Relaxed point defects in SiC (P63mc)

Each is one defect in a periodic cell, named by the atoms that it adds and removes. Nearby atoms may have rearranged, and its site needn't be the most stable one. Unless it was free, the lattice is the bulk crystal's, which may come from another functional.

B in place of one C atom (BC113Si114, charge -1), relaxed in r2SCAN+rVV10:
228
Lattice="10.7653 7.9911 0 -1.5379 13.3186 0 3.0758 0 15.0925" pbc="T T T"
Si 7.689 7.968 0.007
Si 6.131 10.666 0.007
Si 9.247 10.667 0.007
C 1.545 2.668 1.892
C 0.006 5.334 1.893
C 3.081 5.332 1.891
C 6.152 5.323 1.892
C 1.541 7.995 1.891
C 4.619 7.994 1.894
C 7.692 7.97 1.917
C 10.763 7.995 1.894
C -0.001 10.656 1.892
C 3.071 10.657 1.892
C 6.133 10.667 1.917
C 9.248 10.669 1.916
C 1.535 13.321 1.891
C 4.61 13.323 1.892
C 7.69 13.316 1.895
C 3.077 15.983 1.891
C 6.154 15.979 1.89
C 9.23 15.982 1.892
C 7.692 18.642 1.892
Si 1.542 4.443 2.512
Si 4.616 4.44 2.515
Si 0.003 7.105 2.515
Si 3.082 7.109 2.513
Si 6.158 7.101 2.519
Si 9.226 7.101 2.52
Si 1.538 9.77 2.515
Si 4.614 9.773 2.519
Si 7.691 9.768 2.493
Si 10.768 9.774 2.519
Si -0.005 12.434 2.514
Si 3.074 12.432 2.512
Si 6.148 12.43 2.52
Si 9.234 12.431 2.52
Si 1.539 15.097 2.515
Si 4.615 15.094 2.515
Si 7.692 15.09 2.513
Si 6.154 17.755 2.512
Si 9.228 17.757 2.515
C 3.077 1.777 4.403
C 1.54 4.442 4.401
C 4.615 4.44 4.403
C 3.079 7.105 4.402
C 6.152 7.102 4.408
C 9.23 7.101 4.409
C 1.538 9.769 4.403
C 4.612 9.767 4.408
C 7.69 9.768 4.398
C 10.769 9.768 4.408
C 0 12.432 4.403
C 3.076 12.432 4.401
C 6.152 12.433 4.409
C 9.23 12.434 4.409
C 4.615 15.094 4.403
C 7.691 15.094 4.403
C 10.768 15.096 4.404
C 6.153 17.757 4.4
C 9.228 17.758 4.404
Si 1.538 0.89 5.029
Si 3.078 3.553 5.028
Si 1.542 6.217 5.027
Si 4.616 6.217 5.029
Si 7.691 6.214 5.03
Si 0.001 8.88 5.027
Si 3.077 8.881 5.028
Si 6.154 8.881 5.027
Si 9.227 8.881 5.027
Si 1.538 11.544 5.027
Si 4.614 11.544 5.03
Si 7.692 11.541 5.028
Si 10.768 11.544 5.031
Si 3.077 14.207 5.027
Si 6.153 14.206 5.029
Si 9.229 14.207 5.029
Si 4.615 16.87 5.027
Si 7.69 16.869 5.027
Si 9.228 19.534 5.03
C 1.54 0.888 6.913
C 3.077 3.552 6.913
C 6.153 3.55 6.913
C 1.54 6.217 6.912
C 4.615 6.215 6.915
C 7.69 6.214 6.916
C 3.076 8.879 6.914
C 6.152 8.879 6.914
C 9.227 8.879 6.915
C 1.539 11.543 6.912
C 4.615 11.543 6.917
C 7.691 11.543 6.916
C 10.767 11.545 6.916
C 3.078 14.206 6.912
C 6.154 14.207 6.915
C 9.229 14.209 6.914
C 7.69 16.87 6.913
C 10.766 16.872 6.913
C 9.229 19.534 6.915
Si 1.54 2.664 7.547
Si 4.614 2.663 7.545
Si 3.077 5.328 7.546
Si 6.152 5.326 7.546
Si 1.539 7.993 7.545
Si 4.614 7.991 7.545
Si 7.688 7.99 7.545
Si 10.767 7.991 7.546
Si 3.076 10.655 7.545
Si 6.154 10.654 7.547
Si 9.229 10.655 7.548
Si 1.541 13.318 7.544
Si 4.616 13.319 7.546
Si 7.693 13.318 7.547
Si 10.768 13.323 7.544
Si 6.153 15.981 7.546
Si 9.229 15.984 7.545
Si 7.691 18.646 7.546
Si 10.767 18.647 7.546
C 4.613 2.661 9.436
C 3.074 5.327 9.436
C 6.149 5.324 9.436
C 1.537 7.993 9.435
C 4.611 7.989 9.436
C 7.684 7.986 9.43
C 10.766 7.989 9.434
C 3.078 10.653 9.436
C 6.153 10.652 9.439
C 9.227 10.655 9.435
C 12.305 10.656 9.434
C 1.544 13.315 9.428
C 4.617 13.317 9.436
C 7.692 13.318 9.438
C 10.765 13.326 9.429
C 6.152 15.981 9.437
C 9.227 15.986 9.435
C 7.688 18.646 9.437
C 10.767 18.647 9.436
Si 6.15 3.549 10.064
Si 3.075 3.55 10.066
Si 1.536 6.218 10.064
Si 4.612 6.213 10.064
Si 7.686 6.214 10.064
Si 3.076 8.879 10.063
Si 6.15 8.876 10.064
Si 9.221 8.875 10.059
Si 12.309 8.876 10.058
Si 1.541 11.543 10.063
Si 4.615 11.541 10.064
Si 7.691 11.542 10.067
Si 10.765 11.55 10.059
Si 3.077 14.203 10.063
Si 6.154 14.205 10.064
Si 9.229 14.209 10.064
Si 7.689 16.871 10.064
Si 10.765 16.872 10.064
Si 9.227 19.535 10.066
C 6.15 3.549 11.948
C 3.073 3.55 11.949
C 4.612 6.214 11.948
C 7.687 6.214 11.948
C 10.766 6.219 11.949
C 3.076 8.879 11.946
C 6.15 8.877 11.948
C 9.215 8.871 11.921
C 12.318 8.872 11.92
C 1.541 11.542 11.947
C 4.617 11.542 11.949
C 10.766 11.559 11.921
C 3.08 14.205 11.947
C 6.155 14.206 11.948
C 9.228 14.21 11.947
C 12.303 14.21 11.947
C 7.689 16.873 11.948
C 10.765 16.874 11.948
C 7.694 11.541 11.951
Si 3.072 1.772 12.58
Si 4.61 4.436 12.576
Si 7.687 4.44 12.576
Si 3.075 7.104 12.575
Si 6.151 7.102 12.576
Si 9.226 7.11 12.581
Si 1.539 9.769 12.576
Si 4.614 9.765 12.576
Si 7.695 9.762 12.581
Si 10.766 9.767 12.556
Si 3.077 12.43 12.576
Si 6.157 12.428 12.576
Si 9.234 12.429 12.581
Si 12.297 12.429 12.581
Si 4.616 15.091 12.576
Si 7.692 15.097 12.575
Si 10.765 15.097 12.576
Si 9.227 17.764 12.576
Si 10.767 20.429 12.58
C 3.11 1.779 14.464
C 4.617 4.44 14.461
C 7.682 4.432 14.461
C 3.082 7.11 14.46
C 6.149 7.103 14.462
C 9.213 7.072 14.464
C 12.319 7.074 14.464
C 4.604 9.769 14.461
C 7.655 9.768 14.465
B 10.765 9.767 14.464
C 3.077 12.429 14.462
C 6.15 12.432 14.462
C 9.208 12.458 14.465
C 12.322 12.46 14.465
C 4.624 15.092 14.461
C 7.687 15.104 14.46
C 10.767 15.097 14.462
C 12.306 17.75 14.46
C 9.227 17.756 14.461
Si 4.624 2.66 15.089
Si 3.08 5.336 15.09
Si 6.151 5.328 15.089
Si 9.219 5.32 15.089
Si 4.614 7.995 15.089
Si 7.695 7.993 15.089
Si 13.837 7.995 15.089
Si 3.072 10.654 15.09
Si 6.141 10.653 15.089
Si 4.614 13.318 15.089
Si 7.687 13.33 15.089
Si 10.765 13.314 15.089
Si 6.152 15.982 15.089
Si 9.228 15.983 15.089
Si 12.306 15.98 15.089
Si 10.771 18.639 15.089

B in place of one C atom (BC113Si114, charge +1), loosely relaxed in r2SCAN+rVV10:
228
Lattice="10.7653 7.9911 0 -1.5379 13.3186 0 3.0758 0 15.0925" pbc="T T T"
Si 1.556 2.663 0.001
Si 0.006 5.322 0.002
Si 3.078 5.331 0
Si 6.16 5.324 0.004
Si 7.74 7.943 0.047
Si 1.541 7.988 0
Si 4.619 8.003 0.006
Si -0.001 10.65 -0.001
Si 3.059 10.658 0.001
Si 6.11 10.696 0.027
Si 9.295 10.656 0.033
Si -1.522 13.303 0.005
Si 1.541 13.318 -0.001
Si 7.676 13.318 0.002
Si 3.08 15.989 0.001
Si 7.702 18.627 0
C 1.536 2.661 1.886
C -0.006 5.323 1.885
C 3.072 5.328 1.888
C 6.15 5.327 1.889
C 1.535 7.988 1.888
C 4.614 7.995 1.894
C 7.696 7.967 1.922
C 10.766 7.986 1.894
C -0.002 10.652 1.889
C 3.067 10.656 1.889
C 6.128 10.668 1.919
C 9.235 10.651 1.902
C 1.536 13.319 1.889
C 4.606 13.325 1.89
C 7.682 13.317 1.891
C 3.073 15.986 1.888
C 6.149 15.983 1.888
C 9.225 15.979 1.888
C 7.692 18.64 1.89
Si 1.533 4.438 2.515
Si 4.608 4.441 2.517
Si -0.005 7.104 2.515
Si 3.073 7.105 2.517
Si 6.143 7.1 2.529
Si 9.233 7.093 2.533
Si 1.533 9.766 2.516
Si 4.6 9.772 2.529
Si 7.671 9.766 2.517
Si 10.769 9.756 2.526
Si 0.001 12.426 2.518
Si 3.072 12.432 2.516
Si 6.138 12.438 2.527
Si 9.216 12.437 2.521
Si 1.536 15.092 2.516
Si 4.609 15.097 2.517
Si 7.684 15.095 2.516
Si 6.15 17.758 2.517
Si 9.228 17.754 2.517
C 3.075 1.777 4.397
C 1.536 4.438 4.395
C 4.612 4.442 4.398
C 3.074 7.102 4.399
C 6.149 7.102 4.407
C 9.233 7.098 4.409
C 1.536 9.763 4.399
C 4.607 9.766 4.409
C 7.687 9.767 4.401
C 10.767 9.764 4.404
C 0.002 12.427 4.4
C 3.074 12.431 4.399
C 6.147 12.437 4.407
C 9.224 12.429 4.4
C 4.611 15.098 4.399
C 7.687 15.096 4.398
C 10.764 15.091 4.397
C 6.151 17.759 4.399
C 9.227 17.755 4.4
Si 1.541 0.883 5.026
Si 3.075 3.552 5.025
Si 1.537 6.214 5.024
Si 4.611 6.215 5.03
Si 7.689 6.214 5.03
Si -0.001 8.877 5.026
Si 3.072 8.877 5.03
Si 6.147 8.88 5.03
Si 9.226 8.876 5.027
Si 1.538 11.539 5.026
Si 4.609 11.544 5.03
Si 7.683 11.545 5.027
Si 10.764 11.542 5.023
Si 3.075 14.207 5.025
Si 6.148 14.211 5.029
Si 9.223 14.209 5.024
Si 4.612 16.872 5.027
Si 7.688 16.871 5.027
Si 9.231 19.529 5.031
C 1.541 0.886 6.906
C 3.077 3.553 6.907
C 6.151 3.554 6.91
C 1.539 6.214 6.907
C 4.614 6.215 6.912
C 7.69 6.215 6.911
C 3.075 8.877 6.912
C 6.15 8.88 6.912
C 9.228 8.879 6.909
C 1.54 11.539 6.908
C 4.613 11.544 6.912
C 7.687 11.545 6.91
C 10.765 11.543 6.905
C 3.077 14.208 6.907
C 6.15 14.211 6.911
C 9.225 14.207 6.906
C 7.689 16.871 6.91
C 10.766 16.867 6.909
C 9.231 19.53 6.912
Si 1.539 2.663 7.534
Si 4.614 2.664 7.54
Si 3.076 5.328 7.541
Si 6.152 5.328 7.543
Si 1.538 7.99 7.541
Si 4.613 7.99 7.543
Si 7.688 7.991 7.536
Si 10.767 7.989 7.536
Si 3.077 10.652 7.542
Si 6.151 10.656 7.542
Si 9.226 10.656 7.534
Si 1.542 13.315 7.535
Si 4.614 13.319 7.541
Si 7.687 13.321 7.54
Si 10.765 13.322 7.533
Si 6.15 15.985 7.542
Si 9.226 15.983 7.539
Si 7.69 18.646 7.542
Si 10.768 18.643 7.542
C 4.616 2.664 9.432
C 3.078 5.328 9.432
C 6.154 5.329 9.434
C 1.539 7.991 9.432
C 4.615 7.991 9.434
C 7.686 7.99 9.424
C 10.768 7.991 9.425
C 3.079 10.653 9.433
C 6.154 10.656 9.432
C 9.227 10.658 9.422
C 12.307 10.657 9.422
C 1.548 13.315 9.421
C 4.617 13.319 9.432
C 7.691 13.321 9.431
C 10.767 13.328 9.418
C 6.153 15.985 9.433
C 9.229 15.985 9.43
C 7.692 18.648 9.434
C 10.769 18.646 9.433
Si 9.227 8.881 10.036
Si 12.314 8.876 10.037
Si 10.767 11.553 10.032
Si 3.078 3.551 10.052
Si 6.154 3.553 10.056
Si 1.539 6.216 10.052
Si 4.617 6.216 10.056
Si 7.693 6.218 10.054
Si 3.077 8.879 10.056
Si 6.154 8.881 10.054
Si 1.543 11.542 10.055
Si 4.616 11.543 10.056
Si 7.692 11.545 10.054
Si 3.08 14.206 10.053
Si 6.154 14.208 10.056
Si 9.23 14.209 10.052
Si 7.692 16.872 10.056
Si 10.768 16.87 10.056
Si 9.231 19.536 10.055
C 3.078 3.55 11.941
C 6.154 3.553 11.944
C 4.617 6.215 11.945
C 7.693 6.219 11.944
C 10.77 6.219 11.944
C 3.076 8.876 11.943
C 6.15 8.88 11.942
C 9.211 8.875 11.913
C 12.322 8.871 11.908
C 1.543 11.541 11.943
C 4.616 11.542 11.943
C 7.69 11.545 11.943
C 10.763 11.566 11.903
C 3.083 14.206 11.941
C 6.155 14.207 11.943
C 9.227 14.211 11.94
C 12.304 14.206 11.941
C 7.691 16.875 11.943
C 10.766 16.87 11.944
Si 10.783 9.78 12.506
Si 3.081 1.771 12.557
Si 4.617 4.439 12.566
Si 7.694 4.443 12.567
Si 3.078 7.101 12.566
Si 6.158 7.107 12.57
Si 9.238 7.113 12.566
Si 1.54 9.765 12.569
Si 4.614 9.767 12.569
Si 7.693 9.771 12.57
Si 3.08 12.43 12.569
Si 6.152 12.431 12.57
Si 9.227 12.433 12.567
Si 12.302 12.426 12.555
Si 4.619 15.095 12.567
Si 7.69 15.098 12.568
Si 10.766 15.093 12.569
Si 9.23 17.76 12.569
Si 10.772 20.423 12.566
B 10.708 9.757 14.427
C 12.283 12.417 14.447
C 3.088 1.762 14.45
C 4.608 4.434 14.455
C 7.685 4.448 14.455
C 3.071 7.092 14.454
C 6.151 7.103 14.458
C 9.225 7.111 14.454
C 12.327 7.075 14.459
C 4.601 9.758 14.455
C 7.652 9.768 14.454
C 3.083 12.427 14.457
C 6.145 12.432 14.457
C 9.2 12.465 14.456
C 4.616 15.097 14.455
C 7.682 15.108 14.456
C 10.764 15.093 14.456
C 12.308 17.747 14.456
C 9.228 17.76 14.457
Si 7.676 13.335 15.091
Si 9.227 15.981 15.09
Si 12.303 15.976 15.091

B in place of one C atom (BC113Si114, atomic moments summing to 0.6 μB), loosely relaxed in r2SCAN+rVV10:
228
Lattice="10.7653 7.9911 0 -1.5379 13.3186 0 3.0758 0 15.0925" pbc="T T T"
Si 1.551 2.663 -0.001
Si 0.006 5.327 0
Si 6.156 5.325 0.001
Si 7.731 7.947 0.033
Si 4.624 8.002 0.002
Si -0.003 10.651 -0.002
Si 3.064 10.659 0
Si 6.116 10.7 0.022
Si 9.278 10.662 0.033
Si -1.53 13.308 0.002
Si 7.679 13.321 0.002
Si 7.701 18.632 -0.001
C 1.542 2.666 1.888
C 0.002 5.33 1.889
C 3.077 5.331 1.889
C 6.152 5.326 1.892
C 1.54 7.994 1.889
C 4.619 7.996 1.895
C 7.698 7.971 1.92
C 10.767 7.991 1.895
C 0 10.656 1.891
C 3.071 10.659 1.891
C 6.133 10.673 1.918
C 9.242 10.662 1.909
C 1.537 13.321 1.89
C 4.609 13.326 1.891
C 7.688 13.319 1.895
C 3.077 15.986 1.889
C 6.152 15.983 1.889
C 9.229 15.984 1.89
C 7.693 18.644 1.892
Si 1.539 4.441 2.516
Si 4.613 4.441 2.517
Si 0.001 7.107 2.516
Si 3.079 7.107 2.516
Si 6.153 7.101 2.524
Si 9.233 7.098 2.531
Si 1.537 9.769 2.517
Si 4.608 9.774 2.523
Si 7.681 9.768 2.507
Si 10.773 9.764 2.524
Si 0.001 12.431 2.518
Si 3.074 12.434 2.516
Si 6.144 12.437 2.528
Si 9.227 12.438 2.522
Si 1.54 15.095 2.516
Si 4.614 15.097 2.518
Si 7.69 15.096 2.517
Si 6.154 17.757 2.516
Si 9.229 17.759 2.519
C 3.078 1.776 4.4
C 1.539 4.441 4.4
C 4.614 4.441 4.402
C 3.078 7.105 4.402
C 6.151 7.102 4.408
C 9.232 7.101 4.412
C 1.538 9.768 4.402
C 4.61 9.768 4.407
C 7.688 9.767 4.398
C 10.768 9.767 4.405
C 0.002 12.431 4.403
C 3.077 12.432 4.402
C 6.151 12.436 4.41
C 9.227 12.434 4.403
C 4.615 15.096 4.402
C 7.69 15.096 4.402
C 10.767 15.096 4.401
C 6.152 17.758 4.402
C 9.229 17.758 4.404
Si 1.541 0.888 5.03
Si 3.077 3.552 5.027
Si 1.54 6.217 5.027
Si 4.614 6.216 5.031
Si 7.69 6.214 5.031
Si 0.001 8.88 5.029
Si 3.075 8.88 5.031
Si 6.15 8.88 5.029
Si 9.227 8.88 5.028
Si 1.539 11.543 5.028
Si 4.614 11.544 5.032
Si 7.689 11.544 5.028
Si 10.767 11.544 5.027
Si 3.078 14.207 5.028
Si 6.153 14.209 5.032
Si 9.228 14.209 5.029
Si 4.614 16.871 5.029
Si 7.69 16.871 5.029
Si 9.231 19.534 5.032
C 1.541 0.887 6.912
C 3.078 3.552 6.911
C 6.153 3.551 6.914
C 1.54 6.217 6.91
C 4.614 6.215 6.915
C 7.69 6.214 6.915
C 3.076 8.879 6.915
C 6.151 8.879 6.913
C 9.227 8.879 6.911
C 1.54 11.542 6.912
C 4.615 11.543 6.916
C 7.69 11.543 6.912
C 10.766 11.545 6.91
C 3.079 14.206 6.912
C 6.154 14.208 6.916
C 9.228 14.209 6.911
C 7.69 16.871 6.914
C 10.766 16.871 6.914
C 9.23 19.533 6.914
Si 1.54 2.665 7.541
Si 4.615 2.663 7.543
Si 3.076 5.327 7.543
Si 6.152 5.326 7.545
Si 1.539 7.992 7.544
Si 4.614 7.991 7.545
Si 7.688 7.99 7.541
Si 10.767 7.991 7.542
Si 3.077 10.655 7.545
Si 6.154 10.654 7.545
Si 9.228 10.656 7.541
Si 1.543 13.317 7.541
Si 4.616 13.319 7.545
Si 7.692 13.319 7.544
Si 10.767 13.323 7.539
Si 6.153 15.982 7.546
Si 9.228 15.984 7.545
Si 7.691 18.646 7.545
Si 10.767 18.647 7.546
C 4.614 2.661 9.435
C 3.075 5.327 9.435
C 6.151 5.325 9.436
C 1.538 7.992 9.436
C 4.613 7.989 9.436
C 7.684 7.987 9.427
C 10.765 7.989 9.429
C 3.078 10.652 9.436
C 6.152 10.652 9.436
C 9.226 10.655 9.428
C 12.304 10.655 9.429
C 1.545 13.313 9.426
C 4.616 13.316 9.436
C 7.691 13.318 9.435
C 10.765 13.326 9.424
C 6.152 15.981 9.437
C 9.226 15.985 9.436
C 7.689 18.646 9.436
C 10.767 18.646 9.437
Si 9.222 8.876 10.045
Si 12.311 8.874 10.046
Si 10.764 11.552 10.044
Si 6.152 3.55 10.061
Si 3.075 3.55 10.057
Si 1.536 6.217 10.057
Si 4.614 6.214 10.06
Si 7.689 6.215 10.06
Si 3.077 8.878 10.061
Si 6.152 8.877 10.059
Si 1.541 11.542 10.061
Si 4.616 11.54 10.061
Si 7.69 11.542 10.06
Si 3.078 14.203 10.058
Si 6.154 14.205 10.061
Si 9.228 14.209 10.059
Si 7.689 16.871 10.062
Si 10.765 16.871 10.061
Si 9.228 19.535 10.06
C 3.075 3.55 11.944
C 6.152 3.551 11.947
C 4.615 6.213 11.947
C 7.691 6.217 11.947
C 10.768 6.218 11.947
C 3.077 8.877 11.946
C 6.153 8.878 11.946
C 9.212 8.873 11.914
C 12.321 8.871 11.913
C 1.543 11.541 11.947
C 4.617 11.54 11.948
C 7.692 11.544 11.946
C 10.765 11.564 11.911
C 3.079 14.204 11.945
C 6.154 14.206 11.947
C 9.228 14.211 11.945
C 12.304 14.208 11.945
C 7.69 16.873 11.947
C 10.766 16.872 11.948
Si 10.772 9.772 12.517
Si 3.074 1.773 12.565
Si 4.613 4.438 12.571
Si 7.69 4.442 12.571
Si 3.077 7.101 12.571
Si 6.154 7.104 12.573
Si 9.233 7.111 12.57
Si 1.541 9.766 12.573
Si 4.615 9.765 12.572
Si 7.695 9.769 12.573
Si 3.079 12.429 12.573
Si 6.154 12.43 12.574
Si 9.229 12.433 12.573
Si 12.299 12.428 12.564
Si 4.615 15.093 12.571
Si 7.689 15.097 12.573
Si 10.766 15.096 12.573
Si 9.228 17.761 12.573
Si 10.77 20.425 12.571
B 10.723 9.76 14.435
C 3.092 1.767 14.456
C 4.613 4.437 14.46
C 7.687 4.444 14.458
C 3.077 7.098 14.458
C 6.155 7.107 14.46
C 9.227 7.1 14.458
C 12.33 7.07 14.461
C 4.605 9.764 14.458
C 7.661 9.771 14.457
C 3.081 12.427 14.46
C 6.148 12.435 14.461
C 12.296 12.431 14.457
C 9.203 12.469 14.461
C 4.619 15.096 14.458
C 7.684 15.107 14.459
C 10.767 15.096 14.461
C 12.308 17.746 14.459
C 9.23 17.758 14.46
Si 6.155 5.333 15.09
Si 4.617 7.992 15.09
Si 4.614 13.318 15.09
Si 7.68 13.337 15.091
Si 6.155 15.99 15.091
Si 9.226 15.983 15.09
Si 12.306 15.978 15.091
